Relaxed structures from a DFT study of Cu on Ga's site at the As core of the 30° Shockley partial in GaAs (F-43m)

They can include metastable forms and reference structures, such as a clean host or a free molecule. Learned potentials proposed many of the starting structures, and made any amorphous part.

The defect in the dipole's cell (As288CuGa287, charge -3, net moment 1 μB), relaxed in r2SCAN:
576
Lattice="21.4436 -19.6645 0.9696 20.3312 19.6645 -0.8532 0 0 16.0337" pbc="T T T"
As 12.492 9.405 -0.367
Ga 28.726 10.236 -0.281
As 17.184 6.119 -0.195
As 24.148 6.123 -0.154
Ga 19.499 6.932 -0.157
Ga 26.454 6.942 -0.204
As 19.484 9.389 -0.166
As 26.428 9.391 -0.206
Ga 14.824 10.212 -0.239
Ga 21.799 10.205 -0.156
As 14.853 12.676 -0.207
Ga 24.209 3.671 -0.101
As 21.805 12.66 -0.118
Ga 17.184 13.486 -0.131
Ga 24.117 13.48 -0.142
As 24.14 15.931 -0.063
Ga 15.142 0.365 0.05
As 17.247 15.943 -0.043
Ga 19.579 16.776 -0.013
Ga 26.857 -2.856 0.233
Ga 13.003 -2.862 0.296
As 31.642 -3.581 0.393
Ga 10.737 -6.275 0.472
Ga 31.623 -6.065 0.491
As 10.771 -3.878 0.476
As 8.399 -7.001 0.604
Ga 6.11 -2.899 0.735
Ga 33.999 -2.804 0.861
As 6.126 -0.434 0.91
Ga 3.9 0.436 0.99
As 41.204 -0.424 1.111
Ga 38.923 0.412 1.166
As 4.225 2.882 1.212
As 34.161 -0.362 1.281
Ga 6.604 3.667 1.269
As 6.643 6.135 1.373
Ga 34.489 3.751 1.508
As 34.528 6.191 1.54
Ga 8.992 6.926 1.541
As 11.42 2.782 1.645
Ga 11.328 10.252 1.61
As 32.188 2.999 1.676
As 13.681 6.116 1.704
Ga 29.907 7.003 1.675
As 29.894 9.438 1.699
As 9.582 -0.625 1.774
Ga 13.727 3.645 1.764
Ga 27.674 3.683 1.85
As 27.62 6.138 1.792
Ga 16.003 6.933 1.793
As 15.996 9.396 1.778
As 22.961 9.389 1.844
Ga 18.32 10.208 1.836
Ga 25.271 10.208 1.808
As 25.269 12.656 1.842
As 18.424 2.85 1.892
As 25.378 2.857 1.907
Ga 20.729 3.666 1.911
As 20.675 6.121 1.856
Ga 22.985 6.937 1.851
As 18.338 12.667 1.875
Ga 20.659 13.486 1.897
As 23.218 -0.42 2.044
As 30.041 -0.404 1.953
Ga 11.805 0.35 2
Ga 25.514 0.404 2.006
As 20.707 15.941 1.983
Ga 23.027 16.775 1.967
As 16.302 -0.425 2.086
Ga 18.579 0.399 2.057
As 18.727 -16.788 2.212
Ga 21.043 -15.959 2.18
As 21.043 -3.687 2.186
Ga 16.41 -2.873 2.212
Ga 23.352 -2.871 2.188
As 21.11 -13.503 2.253
Ga 16.501 -12.667 2.313
Ga 23.434 -12.688 2.264
As 16.505 -10.22 2.334
As 23.454 -10.229 2.29
Ga 18.814 -9.405 2.29
Ga 25.78 -9.417 2.334
As 18.792 -6.955 2.271
As 25.769 -6.958 2.305
Ga 14.167 -6.16 2.348
Ga 21.101 -6.139 2.255
As 14.129 -3.722 2.295
As 28.05 -3.676 2.282
Ga 30.371 -2.817 2.319
Ga 28.094 -6.133 2.375
Ga 9.575 -2.998 2.41
Ga 32.168 0.659 2.377
As 30.449 -10.255 2.479
Ga 11.883 -9.439 2.464
As 11.873 -7.009 2.486
As 32.792 -6.932 2.532
Ga 7.244 -6.19 2.625
As 7.262 -3.754 2.685
Ga 35.134 -6.149 2.755
As 35.189 -3.69 2.844
Ga 7.517 0.384 2.784
Ga 37.545 -2.889 2.941
As 2.807 -0.425 2.988
Ga 0.535 0.419 3.045
As 37.784 -0.435 3.155
Ga 35.504 0.368 3.25
As 7.806 2.815 3.271
As 35.615 2.857 3.463
Ga 10.194 3.57 3.581
As 10.164 6.066 3.577
Ga 33.38 6.998 3.565
As 12.493 9.403 3.641
Ga 31.081 3.853 3.691
As 31.05 6.266 3.683
Ga 12.492 6.92 3.683
Ga 28.739 10.236 3.725
As 14.925 2.843 3.822
As 28.838 2.866 3.842
As 17.185 6.12 3.815
Ga 26.461 6.954 3.802
As 19.488 9.392 3.842
As 26.434 9.403 3.802
Ga 14.823 10.216 3.77
As 14.846 12.682 3.804
As 21.911 2.853 3.927
Ga 17.24 3.66 3.879
Ga 24.21 3.672 3.905
As 24.156 6.126 3.853
Ga 19.503 6.934 3.853
Ga 21.805 10.211 3.852
As 21.819 12.667 3.889
Ga 17.178 13.487 3.883
Ga 24.136 13.493 3.864
As 24.185 15.948 3.937
Ga 22.056 0.4 4.041
Ga 28.91 0.385 3.978
As 17.235 15.944 3.978
Ga 19.566 16.775 4.003
As 12.788 -0.447 4.121
As 19.769 -0.419 4.061
As 26.626 -0.418 4.054
Ga 15.085 0.39 4.052
As 22.184 -16.784 4.178
Ga 17.579 -15.963 4.234
Ga 24.522 -15.96 4.191
As 17.581 -3.694 4.216
As 24.531 -3.692 4.217
Ga 19.876 -2.87 4.183
As 17.642 -13.506 4.3
As 24.589 -13.501 4.272
Ga 19.955 -12.685 4.267
Ga 26.929 -12.696 4.336
As 19.969 -10.229 4.292
Ga 22.287 -9.413 4.29
As 15.332 -6.968 4.342
As 22.269 -6.958 4.269
Ga 17.632 -6.141 4.279
Ga 24.588 -6.146 4.294
Ga 12.954 -2.891 4.281
Ga 26.846 -2.863 4.25
As 13.05 -10.235 4.444
As 26.955 -10.228 4.352
Ga 15.353 -9.41 4.353
As 29.298 -6.931 4.406
As 31.657 -3.58 4.398
Ga 29.289 -9.409 4.457
Ga 10.694 -6.148 4.479
Ga 31.628 -6.065 4.498
As 10.658 -3.695 4.482
As 8.395 -6.988 4.613
Ga 6.179 -2.893 4.735
As 6.384 -0.431 4.839
Ga 34.038 -2.843 4.855
Ga 4.079 0.409 4.944
Ga 32.252 0.654 4.861
As 41.15 -0.425 5.144
Ga 38.866 0.414 5.212
As 4.254 2.869 5.209
As 34.373 -0.429 5.279
Ga 6.621 3.655 5.276
As 6.654 6.126 5.37
Ga 34.509 3.757 5.487
As 34.536 6.196 5.548
As 32.226 2.979 5.64
Ga 9 6.914 5.552
Ga 11.328 10.251 5.619
As 11.398 2.793 5.683
As 13.679 6.112 5.721
Ga 29.902 7.016 5.714
As 29.892 9.45 5.721
Ga 13.724 3.641 5.797
Ga 27.665 3.69 5.828
As 27.616 6.145 5.801
Ga 16.004 6.931 5.805
As 15.997 9.394 5.785
Ga 18.322 10.207 5.843
Ga 25.271 10.208 5.818
As 30.239 -0.347 5.947
As 18.431 2.853 5.907
As 25.371 2.859 5.917
Ga 20.737 3.666 5.921
As 20.677 6.122 5.864
Ga 22.987 6.937 5.857
As 22.961 9.39 5.852
As 18.345 12.665 5.88
As 25.267 12.656 5.856
Ga 20.667 13.489 5.902
Ga 18.582 0.4 6.038
Ga 25.48 0.405 6.045
As 20.725 15.944 5.981
Ga 23.048 16.783 5.963
As 16.296 -0.421 6.057
As 23.196 -0.423 6.072
Ga 11.613 0.363 6.115
As 18.716 -16.787 6.225
Ga 21.037 -15.959 6.194
As 21.042 -3.689 6.202
Ga 16.402 -2.872 6.205
Ga 23.349 -2.873 6.202
As 21.106 -13.503 6.264
Ga 16.508 -12.666 6.321
Ga 23.431 -12.683 6.276
As 16.508 -10.221 6.349
As 23.455 -10.224 6.299
Ga 18.816 -9.405 6.303
Ga 25.783 -9.411 6.344
As 18.791 -6.955 6.287
As 25.778 -6.95 6.313
Ga 14.162 -6.15 6.345
Ga 21.101 -6.14 6.268
As 14.113 -3.705 6.286
As 28.073 -3.655 6.286
Ga 30.399 -2.78 6.317
Ga 28.105 -6.118 6.381
As 30.452 -10.265 6.484
Ga 11.879 -9.426 6.451
As 11.865 -6.991 6.451
As 32.789 -6.933 6.542
Ga 7.241 -6.188 6.644
Ga 9.547 -2.963 6.572
As 7.246 -3.755 6.725
Ga 35.129 -6.149 6.775
As 35.174 -3.688 6.879
As 2.88 -0.417 6.935
Ga 7.417 0.4 6.943
Ga 37.526 -2.879 6.961
As 9.59 -0.6 7.042
Ga 0.594 0.416 7.007
As 37.701 -0.418 7.208
Ga 35.409 0.446 7.337
As 7.777 2.835 7.301
As 35.599 2.904 7.483
Ga 10.177 3.567 7.637
As 10.16 6.066 7.595
Ga 33.373 7.003 7.571
As 12.493 9.404 7.65
Ga 31.082 3.736 7.677
As 31.069 6.187 7.681
Ga 12.488 6.922 7.7
Ga 28.727 10.246 7.737
As 14.934 2.84 7.842
As 28.81 2.89 7.84
As 17.189 6.126 7.826
Ga 26.455 6.946 7.813
As 26.43 9.396 7.812
Ga 14.826 10.211 7.779
As 14.855 12.675 7.809
Ga 28.996 0.445 7.912
As 21.908 2.851 7.94
Ga 17.24 3.667 7.891
Ga 24.21 3.673 7.916
As 24.149 6.126 7.864
Ga 19.506 6.937 7.862
As 19.488 9.394 7.852
Ga 21.805 10.211 7.861
As 21.814 12.667 7.899
Ga 17.187 13.487 7.886
Ga 24.127 13.492 7.875
As 26.698 -0.407 8.032
As 17.253 15.943 7.973
As 24.165 15.944 7.951
Ga 19.587 16.776 8.003
As 12.898 -0.433 8.105
As 19.726 -0.417 8.075
Ga 15.159 0.386 8.062
Ga 22.021 0.398 8.057
As 22.199 -16.786 8.177
Ga 24.538 -15.966 8.192
As 17.559 -3.686 8.223
As 24.542 -3.685 8.224
Ga 19.859 -2.868 8.19
Ga 17.581 -15.958 8.25
As 17.642 -13.502 8.313
As 24.596 -13.505 8.272
Ga 19.956 -12.683 8.278
Ga 26.937 -12.706 8.34
As 19.973 -10.228 8.302
Ga 22.29 -9.411 8.3
As 15.314 -6.96 8.349
As 22.275 -6.956 8.278
Ga 17.618 -6.136 8.286
Ga 24.594 -6.141 8.301
Ga 12.962 -2.884 8.296
Ga 26.859 -2.855 8.251
As 26.957 -10.236 8.357
Ga 15.341 -9.405 8.359
As 29.294 -6.933 8.412
As 31.642 -3.582 8.409
As 13.031 -10.216 8.452
Ga 29.289 -9.411 8.46
Ga 10.734 -6.24 8.498
Ga 31.623 -6.065 8.507
As 10.722 -3.838 8.508
As 8.4 -6.989 8.625
Ga 6.139 -2.866 8.759
Ga 33.999 -2.805 8.878
As 6.228 -0.405 8.935
Ga 3.972 0.42 8.992
As 41.22 -0.425 9.123
Ga 38.935 0.411 9.181
As 4.236 2.876 9.227
As 34.159 -0.363 9.298
Ga 6.61 3.662 9.308
As 6.649 6.133 9.388
Ga 34.488 3.752 9.524
As 34.528 6.192 9.555
Ga 8.995 6.928 9.564
Ga 11.329 10.254 9.627
As 11.408 2.778 9.709
As 32.188 2.999 9.693
As 13.68 6.117 9.731
Ga 29.907 7.009 9.692
As 29.893 9.445 9.716
Ga 13.716 3.645 9.811
As 27.621 6.14 9.809
Ga 16.002 6.934 9.816
As 15.997 9.397 9.797
Ga 25.27 10.211 9.826
As 9.535 -0.6 9.943
As 18.422 2.853 9.92
As 25.378 2.859 9.925
Ga 20.729 3.666 9.931
Ga 27.674 3.685 9.867
As 20.674 6.121 9.875
Ga 22.984 6.937 9.869
As 22.961 9.39 9.861
Ga 18.321 10.21 9.853
As 18.341 12.669 9.892
As 25.268 12.658 9.862
Ga 20.662 13.489 9.913
As 30.041 -0.404 9.97
Ga 25.514 0.405 10.023
As 20.717 15.945 9.998
Ga 23.039 16.78 9.982
As 16.267 -0.415 10.116
As 23.217 -0.42 10.061
Ga 11.753 0.335 10.136
Ga 18.555 0.4 10.072
As 18.732 -16.789 10.228
Ga 21.049 -15.962 10.196
As 21.042 -3.686 10.204
Ga 16.388 -2.864 10.222
Ga 23.351 -2.871 10.205
As 21.113 -13.505 10.27
Ga 16.501 -12.665 10.33
Ga 23.438 -12.69 10.281
As 23.455 -10.231 10.306
Ga 18.814 -9.403 10.307
Ga 25.783 -9.419 10.35
As 18.79 -6.953 10.289
As 25.771 -6.96 10.321
Ga 21.1 -6.138 10.272
As 14.101 -3.695 10.312
As 28.051 -3.676 10.298
Ga 30.371 -2.818 10.335
As 16.505 -10.218 10.352
Ga 14.154 -6.136 10.361
Ga 28.095 -6.134 10.391
Ga 32.168 0.659 10.394
As 30.45 -10.254 10.49
Ga 11.877 -9.416 10.485
As 11.859 -6.98 10.517
As 32.793 -6.93 10.547
Ga 9.562 -2.944 10.502
Ga 7.242 -6.181 10.649
As 7.26 -3.749 10.715
Ga 35.135 -6.149 10.771
As 35.19 -3.689 10.86
Ga 7.56 0.396 10.932
Ga 37.548 -2.889 10.956
As 2.844 -0.421 10.996
Ga 0.563 0.416 11.053
As 37.787 -0.435 11.167
Ga 35.506 0.369 11.263
As 7.811 2.842 11.31
As 35.616 2.857 11.478
As 10.162 6.081 11.592
Ga 33.379 7 11.578
Ga 10.211 3.586 11.678
Ga 31.081 3.854 11.707
As 31.05 6.267 11.698
Ga 12.486 6.93 11.71
As 12.494 9.411 11.658
Ga 28.739 10.24 11.743
As 17.181 6.119 11.836
Ga 26.46 6.955 11.819
As 26.434 9.404 11.819
Ga 14.824 10.22 11.789
As 14.847 12.686 11.82
As 14.908 2.836 11.855
As 21.909 2.852 11.945
As 28.839 2.866 11.858
Ga 17.217 3.657 11.902
Ga 24.209 3.672 11.923
As 24.155 6.126 11.87
Ga 19.497 6.933 11.871
As 19.486 9.391 11.86
Ga 21.802 10.21 11.869
As 21.816 12.666 11.906
Ga 17.179 13.489 11.899
Ga 24.131 13.491 11.883
Ga 28.91 0.385 11.994
As 17.236 15.946 11.993
As 24.179 15.946 11.96
Ga 19.567 16.776 12.016
As 19.756 -0.418 12.072
As 26.626 -0.419 12.07
Ga 14.995 0.368 12.085
Ga 22.046 0.4 12.053
As 22.19 -16.785 12.193
Ga 17.58 -15.964 12.249
Ga 24.528 -15.963 12.206
As 17.568 -3.687 12.227
As 24.531 -3.692 12.233
Ga 19.865 -2.869 12.195
As 17.643 -13.505 12.316
As 24.594 -13.503 12.287
Ga 19.956 -12.685 12.282
As 19.97 -10.228 12.308
Ga 22.287 -9.413 12.306
As 22.268 -6.958 12.285
Ga 17.626 -6.133 12.292
Ga 24.588 -6.146 12.309
Ga 26.846 -2.864 12.267
Ga 12.94 -2.801 12.301
As 12.7 -0.382 12.277
Ga 26.934 -12.698 12.354
As 26.957 -10.23 12.368
Ga 15.35 -9.399 12.366
As 15.325 -6.957 12.352
As 29.299 -6.931 12.421
As 31.658 -3.58 12.414
As 13.05 -10.232 12.455
Ga 29.291 -9.408 12.471
Ga 10.686 -6.109 12.524
Ga 31.629 -6.065 12.514
As 8.395 -6.984 12.633
As 10.653 -3.656 12.562
Ga 6.172 -2.897 12.764
Ga 34.039 -2.843 12.87
As 6.355 -0.438 12.916
Ga 32.252 0.654 12.877
Ga 4.066 0.412 12.991
As 41.155 -0.423 13.149
Ga 38.87 0.414 13.221
As 4.249 2.873 13.229
As 34.375 -0.428 13.293
Ga 6.614 3.661 13.301
As 6.654 6.133 13.393
Ga 34.51 3.756 13.501
As 34.537 6.195 13.56
Ga 9.001 6.926 13.567
Ga 11.328 10.255 13.635
As 11.36 2.668 13.688
As 32.226 2.979 13.655
As 13.671 6.102 13.735
Ga 29.902 7.014 13.73
As 29.892 9.446 13.736
Ga 13.626 3.617 13.799
Ga 27.665 3.688 13.844
As 27.616 6.143 13.817
Ga 15.99 6.928 13.822
As 15.995 9.393 13.802
Ga 25.267 10.202 13.835
As 18.424 2.85 13.922
As 25.371 2.857 13.933
Ga 20.729 3.664 13.938
As 20.674 6.119 13.881
Ga 22.984 6.934 13.874
As 22.957 9.385 13.869
Ga 18.318 10.206 13.86
As 25.26 12.648 13.874
As 18.342 12.664 13.897
Ga 20.662 13.487 13.918
As 30.24 -0.347 13.964
As 20.715 15.942 13.999
Ga 23.034 16.78 13.981
As 16.287 -0.419 14.069
As 23.192 -0.423 14.084
Ga 18.567 0.396 14.052
Ga 25.478 0.403 14.059
As 18.717 -16.787 14.24
Ga 21.038 -15.959 14.207
As 21.038 -3.688 14.214
Ga 16.39 -2.865 14.221
Ga 23.345 -2.874 14.216
As 21.107 -13.502 14.279
Ga 16.507 -12.663 14.334
Ga 23.433 -12.683 14.29
As 23.456 -10.224 14.314
Ga 18.815 -9.402 14.317
As 18.789 -6.953 14.299
As 25.778 -6.95 14.329
Ga 21.098 -6.139 14.282
As 14.105 -3.696 14.291
As 28.074 -3.656 14.303
Ga 30.399 -2.781 14.334
Cu 11.575 0.35 14.257
As 16.507 -10.217 14.361
Ga 25.784 -9.412 14.36
Ga 14.162 -6.134 14.359
Ga 28.105 -6.12 14.397
As 30.451 -10.256 14.502
Ga 11.882 -9.434 14.464
As 11.873 -7.004 14.463
As 32.789 -6.929 14.559
Ga 7.233 -6.198 14.66
Ga 9.524 -2.923 14.671
Ga 35.129 -6.146 14.791
As 7.237 -3.771 14.75
As 35.174 -3.686 14.896
Ga 37.526 -2.877 14.977
As 2.846 -0.418 14.96
Ga 0.569 0.418 15.026
Ga 7.379 0.368 15.024
As 37.702 -0.417 15.22
As 9.585 -0.547 15.262
As 7.763 2.822 15.318
Ga 35.409 0.447 15.351
As 35.598 2.904 15.499
Ga 10.18 3.571 15.571
As 10.151 6.073 15.611
Ga 33.375 6.995 15.585
Ga 31.082 3.734 15.693
As 31.07 6.184 15.697
Ga 12.48 6.923 15.704
As 14.916 2.823 15.83
Ga 28.995 0.444 15.928
As 28.81 2.888 15.856
Ga 17.217 3.658 15.898
As 26.697 -0.407 16.047
As 21.907 2.85 15.954
As 12.906 -0.457 16.054
As 19.73 -0.419 16.086
Ga 22.022 0.396 16.071
As 22.191 -16.785 16.196
Ga 24.528 -15.962 16.206
As 17.561 -3.688 16.235
As 24.54 -3.685 16.239
Ga 19.859 -2.869 16.206
Ga 17.58 -15.957 16.265
As 17.641 -13.5 16.327
As 24.593 -13.502 16.29
Ga 19.955 -12.683 16.293
As 19.972 -10.227 16.317
Ga 22.29 -9.41 16.316
As 22.273 -6.955 16.293
Ga 17.62 -6.136 16.303
Ga 24.593 -6.14 16.317
Ga 26.935 -12.701 16.356
As 26.955 -10.232 16.376
Ga 15.342 -9.406 16.374
As 15.317 -6.961 16.36
As 29.294 -6.932 16.432
As 13.035 -10.227 16.463
Ga 29.289 -9.409 16.479
